Relaxed structures: In0.5Al0.25Ga0.25As/AlAs0.5Sb0.5 on In0.5625Ga0.4375As(001)

Each layer is strained to the substrate's lattice, and an alloy is one quasirandom cell.

Bulk In0.5Al0.25Ga0.25As, strained in its (001) plane (4 Al, 16 As, 4 Ga and 8 In atoms), relaxed in r2SCAN+rVV10:
32
Lattice="8.3382 0 0 0 8.3382 0 0 0 11.6787" pbc="T T T"
Ga 4.208 4.204 0.671
In 8.302 4.204 0.673
In 4.207 8.3 0.681
In 8.297 8.297 0.678
As 2.193 4.17 2.069
As 2.082 0.003 2.19
As 6.145 4.279 2.189
As 6.252 8.228 2.311
In 2.127 2.127 3.7
In 6.216 2.123 3.702
In 2.125 6.215 3.701
Al 6.218 6.215 3.705
As 8.235 6.142 5.108
As 0.003 2.19 5.22
As 4.28 6.256 5.225
As 4.171 2.084 5.335
Ga 4.199 4.2 6.624
Ga 8.304 4.2 6.612
Al 4.2 8.31 6.633
In 8.303 8.304 6.622
As 2.081 4.276 7.928
As 6.252 4.176 8.033
As 2.19 8.23 8.031
As 6.142 0.003 8.138
In 2.116 2.118 9.436
Ga 6.219 2.123 9.444
Al 2.116 6.221 9.431
Al 6.225 6.228 9.44
As 0.001 6.25 10.718
As 8.23 2.081 10.835
As 4.172 6.145 10.83
As 4.276 2.186 10.946

Bulk AlAs0.5Sb0.5, strained in its (001) plane (AlAs0.5Sb0.5), relaxed in r2SCAN+rVV10:
{"group": "C2", "cell": {"a": 11.792, "b": 11.792, "c": 11.843, "beta": 90.0}, "sites": [["Al", "2a", 0, 0.2484, 0], ["Al", "2a", 0, 0.7646, 0], ["Al", "2b", 0, 0.2365, 0.5], ["Al", "2b", 0, 0.7497, 0.5], ["Al", "4c", 0.0056, 0.0068, 0.7598], ["Al", "4c", 0.0078, 0.4919, 0.7603], ["Al", "4c", 0.236, 0.2499, 0.7507], ["Al", "4c", 0.2419, 0.0073, 0.5103], ["Al", "4c", 0.2433, 0.994, 0.0082], ["Al", "4c", 0.2493, 0.2505, 0.2307], ["As", "4c", 0.1193, 0.1253, 0.6307], ["As", "4c", 0.1212, 0.1248, 0.1199], ["As", "4c", 0.1251, 0.88, 0.8797], ["As", "4c", 0.1257, 0.3699, 0.8812], ["Sb", "4c", 0.1251, 0.3711, 0.3706], ["Sb", "4c", 0.1256, 0.8789, 0.3701], ["Sb", "4c", 0.1282, 0.6253, 0.1207], ["Sb", "4c", 0.1301, 0.6247, 0.63]]}

A superlattice of the two layers (29 Al, 38 As, 5 Ga, 14 In and 10 Sb atoms), relaxed in r2SCAN:
96
Lattice="8.3382 0 0 0 8.3382 0 0 0 35.282" pbc="T T T"
Ga 4.187 4.111 0.64
In 8.319 4.178 0.615
In 4.214 0.061 0.729
In 8.286 8.331 0.662
As 2.184 4.149 2.057
As 6.151 4.241 2.14
As 2.064 0.015 2.195
As 6.27 8.254 2.327
In 2.108 2.128 3.717
In 6.233 2.136 3.725
In 2.127 6.209 3.679
Al 6.215 6.197 3.664
As 8.229 6.131 5.087
As 4.285 6.249 5.203
As 4.169 2.084 5.333
As 0.003 2.192 5.252
Ga 4.198 4.201 6.62
Ga 8.302 4.209 6.621
Al 4.202 8.304 6.625
In 8.299 8.287 6.622
As 2.084 4.28 7.928
As 6.247 4.181 8.037
As 2.193 8.225 8.031
As 6.138 8.337 8.142
In 2.118 2.121 9.437
Al 2.119 6.216 9.433
Al 6.223 6.226 9.449
Ga 6.216 2.126 9.45
As 0.004 6.243 10.718
As 8.232 2.088 10.84
As 4.17 6.132 10.838
As 4.273 2.196 10.962
In 4.195 8.293 12.347
In 8.308 8.294 12.347
Ga 4.212 4.21 12.391
In 8.301 4.206 12.369
As 2.181 4.177 13.788
As 6.162 4.289 13.915
As 2.085 8.331 13.871
As 6.249 8.208 13.952
In 2.119 2.109 15.392
In 6.224 2.077 15.354
In 2.102 6.229 15.419
Al 6.237 6.255 15.417
As 8.322 2.081 16.912
As 4.28 6.267 16.922
As 8.231 6.251 16.882
As 4.191 2.073 16.999
Al 8.236 4.162 18.227
Al 8.315 0.005 18.26
Al 4.283 4.187 18.276
Al 4.193 8.321 18.328
As 2.06 0 19.649
As 6.279 0.01 19.684
Sb 2.071 4.174 19.718
As 6.279 4.151 19.715
Al 6.338 6.262 21.034
Al 6.269 2.066 21.092
Al 1.982 6.388 21.143
Al 2.078 1.958 21.169
As 4.201 2.028 22.5
As 8.313 2.044 22.51
As 8.293 6.298 22.535
Sb 4.195 6.285 22.581
Al 8.331 4.163 23.833
Al 8.238 0.014 23.95
Al 4.17 4.02 23.953
Al 4.288 0.128 24.071
Sb 2.055 0.041 25.496
As 6.304 0.057 25.48
Sb 2.04 4.12 25.494
Sb 6.292 4.136 25.498
Al 6.264 6.39 26.907
Al 6.369 1.97 27.03
Al 2.086 6.252 27.032
Al 1.948 2.076 27.156
Sb 4.2 2.049 28.552
As 8.284 2.028 28.583
Sb 4.217 6.302 28.567
Sb 8.3 6.293 28.578
Al 8.214 4.046 29.984
Al 8.33 0.11 30.141
Al 4.312 4.166 30.094
Al 4.17 0.019 30.221
Sb 2.057 4.136 31.479
As 6.302 4.129 31.534
As 6.271 0.044 31.557
As 2.063 0.065 31.561
Al 6.357 6.251 32.847
Al 1.967 6.348 32.917
Al 6.248 2.092 32.982
Al 2.102 2.027 33.077
As 8.31 2.066 34.345
Sb 4.182 6.197 34.343
As 8.311 6.277 34.315
As 4.208 2.15 34.422
